Relaxed structures: F-43m AlSb(110) on I41/amd Mg2NF(001)

2 cells of AlSb(110) on 3 of Mg2NF(001), with [1-10] along [100]; the film is strained by +1.1% and −4.7% in the plane and +0.7% along its normal. The learned potential PET-MAD placed the film on the substrate, for up to three pairs of terminations. DFT then relaxed up to 6 Å on each side of the interface, with the rest of the substrate held and the rest of the film rigid, and the same atoms of each slab alone.

The interface (22 Al, 24 F, 48 Mg, 24 N and 22 Sb atoms), relaxed in r2SCAN+rVV10:
140
Lattice="4.1561 0 0 0 12.4684 0 0 0 56" pbc="T T F"
Mg 2.074 2.078 6.902
Mg 2.074 6.234 6.902
Mg 2.074 10.39 6.902
F 4.154 2.078 6.964
F 4.154 6.234 6.964
F 4.154 10.39 6.964
N 2.074 0 7.232
N 2.074 4.156 7.232
N 2.074 8.312 7.232
Mg 4.153 4.154 7.49
Mg 4.153 8.31 7.49
Mg 4.153 12.466 7.49
Mg 2.076 -0.001 9.329
Mg 2.076 4.155 9.329
Mg 2.076 8.312 9.329
N 4.155 0 9.705
N 4.155 4.156 9.705
N 4.155 8.312 9.705
F 2.077 2.077 9.762
F 2.077 6.233 9.762
F 2.077 10.389 9.762
Mg 4.154 2.077 10.094
Mg 4.154 6.234 10.094
Mg 4.154 10.39 10.094
Mg 0 0 11.836
Mg 0 4.156 11.836
Mg 0 8.312 11.836
F 2.078 0 12.205
N 0 2.078 12.205
F 2.078 4.156 12.205
N 0 6.234 12.205
F 2.078 8.312 12.205
N 0 10.39 12.205
Mg 2.078 2.078 12.574
Mg 2.078 6.234 12.574
Mg 2.078 10.39 12.574
Mg 0 2.078 14.333
Mg 0 6.234 14.333
Mg 0 10.39 14.333
F 0 0 14.702
N 2.078 2.078 14.702
F 0 4.156 14.702
N 2.078 6.234 14.702
F 0 8.312 14.702
N 2.078 10.39 14.702
Mg 2.078 0 15.071
Mg 2.078 4.156 15.071
Mg 2.078 8.312 15.071
Mg 2.078 2.078 16.83
Mg 2.078 6.234 16.83
Mg 2.078 10.39 16.83
N 2.078 0 17.198
F 0 2.078 17.198
N 2.078 4.156 17.198
F 0 6.234 17.198
N 2.078 8.312 17.198
F 0 10.39 17.198
Mg 0 0 17.567
Mg 0 4.156 17.567
Mg 0 8.312 17.567
Mg 2.078 0 19.326
Mg 2.078 4.156 19.326
Mg 2.078 8.312 19.326
N 0 0 19.695
F 2.078 2.078 19.695
N 0 4.156 19.695
F 2.078 6.234 19.695
N 0 8.312 19.695
F 2.078 10.39 19.695
Mg 0 2.078 20.064
Mg 0 6.234 20.064
Mg 0 10.39 20.064
Mg 0 4.161 21.763
Mg 0 8.281 21.887
Mg 0 0.027 21.982
F 2.078 4.098 21.972
N 0 6.182 22.097
F 2.078 8.349 22.14
N 0 10.419 22.215
N 0 2.126 22.284
Mg 2.078 6.159 22.401
Mg 2.078 10.358 22.483
F 2.078 0.024 22.565
Mg 2.078 2.173 22.617
F 4.156 8.311 24.005
Mg 0 6.183 24.235
F 4.155 12.454 24.254
N 2.078 6.131 24.417
Mg 0 10.295 24.397
Mg 0 2.192 24.451
N 2.078 2.218 24.889
F 0 4.174 25.042
Mg 2.079 8.016 24.958
N 2.078 10.298 25.004
Mg 2.079 12.42 24.992
Mg 2.078 4.373 25.244
Al 2.078 2.089 26.805
Al 2.078 9.798 26.891
Sb 0 8.026 27.101
Sb 0 0.589 27.291
Sb 2.079 4.335 28.652
Al 0.001 6.046 28.87
Sb 2.079 10.624 29.419
Al 0.001 12.136 29.695
Al 2.079 3.052 31.163
Sb 0 7.303 31.264
Al 2.078 8.91 31.392
Sb 0.001 1.489 31.505
Sb 2.078 4.36 33.517
Al 0.003 5.972 33.517
Sb 2.078 10.594 33.517
Al 0.003 12.206 33.517
Sb 0 1.243 35.712
Al 2.081 2.855 35.712
Sb 0 7.477 35.712
Al 2.081 9.089 35.712
Sb 2.078 4.36 37.907
Al 0.003 5.972 37.907
Sb 2.078 10.594 37.907
Al 0.003 12.206 37.907
Sb 0 1.243 40.102
Al 2.081 2.855 40.102
Sb 0 7.477 40.102
Al 2.081 9.089 40.102
Sb 2.078 4.36 42.297
Al 0.003 5.972 42.297
Sb 2.078 10.594 42.297
Al 0.003 12.206 42.297
Sb 0.005 1.218 44.514
Al 2.083 2.837 44.462
Sb 0.005 7.452 44.514
Al 2.083 9.071 44.462
Sb 2.084 4.373 46.631
Sb 2.084 10.607 46.631
Al 0.007 6.002 46.784
Al 0.007 12.236 46.784
Al 2.077 2.341 48.291
Al 2.077 8.575 48.291
Sb 4.155 1.028 49.141
Sb 4.155 7.262 49.141

The strained slab of F-43m AlSb(110) alone (22 Al and 22 Sb atoms), relaxed in r2SCAN+rVV10:
44
Lattice="4.1561 0 0 0 12.4684 0 0 0 35.84" pbc="T T F"
Sb 0.001 1.06 6.671
Sb 0.001 7.296 6.671
Al 2.079 2.383 7.516
Al 2.079 8.618 7.517
Al 0.003 6.035 9.037
Al 0.003 12.27 9.038
Sb 2.081 4.412 9.184
Sb 2.081 10.647 9.185
Sb 0.003 1.248 11.308
Sb 0.003 7.482 11.307
Al 2.081 2.87 11.363
Al 2.081 9.103 11.363
Sb 2.078 4.391 13.53
Al 0.003 6.004 13.531
Sb 2.078 10.626 13.53
Al 0.003 12.238 13.531
Sb 0 1.274 15.725
Al 2.081 2.886 15.726
Sb 0 7.508 15.725
Al 2.081 9.121 15.726
Sb 2.078 4.391 17.92
Al 0.003 6.004 17.921
Sb 2.078 10.626 17.92
Al 0.003 12.238 17.921
Sb 0 1.274 20.115
Al 2.081 2.886 20.115
Sb 0 7.508 20.115
Al 2.081 9.121 20.115
Sb 2.078 4.391 22.31
Al 0.003 6.004 22.31
Sb 2.078 10.626 22.31
Al 0.003 12.238 22.31
Sb 0.004 1.249 24.527
Al 2.083 2.869 24.476
Sb 0.004 7.483 24.527
Al 2.083 9.103 24.476
Sb 2.084 4.405 26.645
Sb 2.084 10.639 26.645
Al 0.007 6.034 26.798
Al 0.007 12.268 26.798
Al 2.077 2.373 28.305
Al 2.077 8.607 28.305
Sb 4.155 1.06 29.155
Sb 4.155 7.294 29.155
